Relaxed structures: I4/mmm Gd2BiO2(001) on I4mm BaSrTi2O6(110) [perovskite (100)]

2 cells of Gd2BiO2(001) on 1 of BaSrTi2O6(110), with [110] along [1-11]; the film is strained by +2.1% and +1.6% in the plane and −0.9% along its normal. The learned potential PET-MAD placed the film on the substrate, for up to three pairs of terminations. DFT then relaxed up to 6 Å on each side of the interface, with the rest of the substrate held and the rest of the film rigid, and the same atoms of each slab alone.

The interface (5 Ba, 4 Bi, 8 Gd, 38 O, 5 Sr and 10 Ti atoms), relaxed in r2SCAN+rVV10:
70
Lattice="5.5915 0 0 -0.0288 5.5914 0 0 0 44.8" pbc="T T F"
O 2.719 0.034 7.002
Ba 2.768 2.816 6.992
O 5.54 2.867 7.002
Sr 0 0.008 7.277
Ti 2.793 0.007 8.899
O 4.146 1.434 8.911
O 1.347 1.451 8.927
Ti -0.013 2.805 8.899
O 1.335 4.23 8.943
O 4.117 4.235 8.924
O 2.752 0.059 10.929
O 5.513 2.838 10.93
Ba 5.572 0.024 10.957
Sr 2.778 2.807 10.952
O 1.331 1.457 12.886
O 4.134 1.45 12.881
Ti -0.013 2.795 12.886
O 1.324 4.246 12.891
O 4.112 4.253 12.886
Ti 2.768 5.59 12.886
O 2.739 0.049 14.857
Sr 5.584 0.007 14.857
Ba 2.758 2.819 14.857
O 5.528 2.852 14.857
O 1.331 1.457 16.829
O 4.134 1.45 16.834
Ti -0.013 2.795 16.829
O 1.324 4.246 16.824
O 4.112 4.253 16.829
Ti 2.768 5.59 16.829
Ba 5.568 0.024 18.801
O 2.747 0.056 18.801
Sr 2.774 2.803 18.801
O 5.521 2.845 18.801
Ti 2.758 0.036 20.701
Ti 5.54 2.833 20.701
O 1.351 1.438 20.828
O 4.152 1.432 20.838
O 1.33 4.239 20.84
O 4.131 4.233 20.828
Sr 5.552 0.038 22.583
Ba 2.743 2.834 22.714
O 2.758 0.038 22.862
O 5.538 2.833 22.862
Ti 2.758 0.037 24.649
Ti 5.539 2.833 24.649
O 1.338 1.421 24.959
O 4.143 1.441 24.981
O 1.344 4.225 24.981
O 4.148 4.245 24.959
Gd 5.555 0.036 26.683
Gd 2.745 2.832 26.694
O 1.356 1.435 27.799
O 4.151 1.433 27.795
O 1.338 4.231 27.795
O 4.134 4.228 27.799
Gd 2.759 0.036 28.943
Gd 5.541 2.831 28.943
Bi 5.556 0.036 31.133
Bi 2.745 2.832 31.133
Gd 2.756 0.035 33.314
Gd 5.537 2.83 33.314
O 1.352 1.432 34.365
O 4.149 1.433 34.372
O 1.339 4.228 34.372
O 4.133 4.228 34.365
Gd 5.553 0.034 35.435
Gd 2.743 2.83 35.435
Bi 2.751 0.042 37.886
Bi 5.532 2.838 37.886

The strained slab of I4/mmm Gd2BiO2(001) alone (4 Bi, 8 Gd and 8 O atoms), relaxed in r2SCAN+rVV10:
20
Lattice="5.5915 0 0 -0.0288 5.5914 0 0 0 24" pbc="T T F"
Gd 5.556 0.024 6.489
Gd 2.746 2.819 6.489
O 1.355 1.422 7.438
O 4.151 1.421 7.426
O 1.341 4.217 7.426
O 4.137 4.217 7.438
Gd 2.76 0.023 8.672
Gd 5.542 2.819 8.672
Bi 5.555 0.023 10.686
Bi 2.745 2.819 10.686
Gd 2.755 0.022 12.867
Gd 5.537 2.818 12.867
O 1.352 1.419 13.919
O 4.148 1.42 13.925
O 1.338 4.216 13.925
O 4.133 4.215 13.919
Gd 5.553 0.021 14.988
Gd 2.742 2.817 14.988
Bi 2.75 0.03 17.439
Bi 5.532 2.825 17.439

The interface (5 Ba, 4 Bi, 8 Gd, 38 O, 5 Sr and 10 Ti atoms), relaxed in r2SCAN+rVV10:
70
Lattice="5.5915 0 0 -0.0288 5.5914 0 0 0 44.8" pbc="T T F"
O 4.052 1.434 6.943
O 1.283 1.476 6.949
O 1.266 4.208 6.937
O 4.03 4.243 6.955
Ti 2.86 0.03 7.056
Ti 0.057 2.826 7.053
Sr 2.8 2.828 8.777
O 2.732 0.042 8.914
Ba 5.584 0.033 8.856
O 5.501 2.837 8.912
Ti 2.846 0.019 10.907
O 1.296 1.448 10.897
O 4.104 1.436 10.88
Ti 0.034 2.813 10.906
O 1.292 4.233 10.895
O 4.089 4.256 10.886
O 2.739 0.049 12.852
Sr 5.584 0.007 12.852
Ba 2.758 2.819 12.852
O 5.528 2.852 12.852
O 1.331 1.457 14.823
O 4.134 1.45 14.829
Ti -0.013 2.795 14.823
O 1.324 4.246 14.818
O 4.112 4.253 14.823
Ti 2.768 5.59 14.823
Ba 5.568 0.024 16.795
O 2.747 0.056 16.795
Sr 2.774 2.803 16.795
O 5.521 2.845 16.795
O 1.331 1.457 18.767
O 4.134 1.45 18.762
Ti -0.013 2.795 18.767
O 1.324 4.246 18.772
O 4.112 4.253 18.767
Ti 2.768 5.59 18.767
Sr 5.571 0.021 20.662
Ba 2.753 2.825 20.692
O 2.756 0.039 20.794
O 5.539 2.834 20.794
Ti 2.761 0.036 22.682
Ti 5.542 2.831 22.682
O 1.354 1.433 22.794
O 4.148 1.436 22.799
O 1.342 4.228 22.794
O 4.138 4.231 22.791
Sr 2.746 2.836 24.338
Ba 5.556 0.035 24.568
O 2.76 0.029 24.896
O 5.542 2.833 24.896
Gd 2.762 0.032 27.118
Gd 5.543 2.829 27.118
O 1.355 1.428 28.017
O 4.155 1.429 28.034
O 1.341 4.228 28.035
O 4.14 4.228 28.018
Gd 5.558 0.033 29.294
Gd 2.747 2.828 29.287
Bi 2.761 0.033 31.259
Bi 5.543 2.828 31.259
Gd 5.553 0.031 33.44
Gd 2.743 2.827 33.44
O 1.355 1.429 34.499
O 4.149 1.429 34.492
O 1.339 4.225 34.492
O 4.136 4.225 34.499
Gd 2.759 0.031 35.562
Gd 5.54 2.827 35.562
Bi 5.548 0.039 38.012
Bi 2.738 2.835 38.012
